Relaxed surfaces of Al4Fe3Ge (P4/nmm)

Miller indices refer to the conventional cell with roughly a = 4.2 Å, c = 11.3 Å. A slab's termination, or an adsorbate's site, needn't be the most stable one. Unless it was free, the lattice is the bulk crystal's, which may come from another functional.

A (001) slab (8 Al, 6 Fe and 2 Ge atoms), relaxed in r2SCAN with the first 6 atoms held:
16
Lattice="4.2365 0 0 0 4.2365 0 0 0 23.7238" pbc="T T F"
Al 3.177 3.177 9.731
Al 1.059 1.059 9.791
Fe 3.177 1.059 11.252
Fe 1.059 3.177 11.254
Ge 3.177 3.177 12.404
Al 1.059 1.059 12.452
Ge 1.059 1.059 7.005
Al 3.177 3.177 7.099
Fe 3.177 1.059 8.291
Fe 1.059 3.177 8.29
Al 3.177 1.059 14.063
Al 1.059 3.177 14.063
Fe 1.059 1.059 15.35
Fe 3.177 3.177 15.454
Al 3.177 1.059 16.679
Al 1.059 3.177 16.678
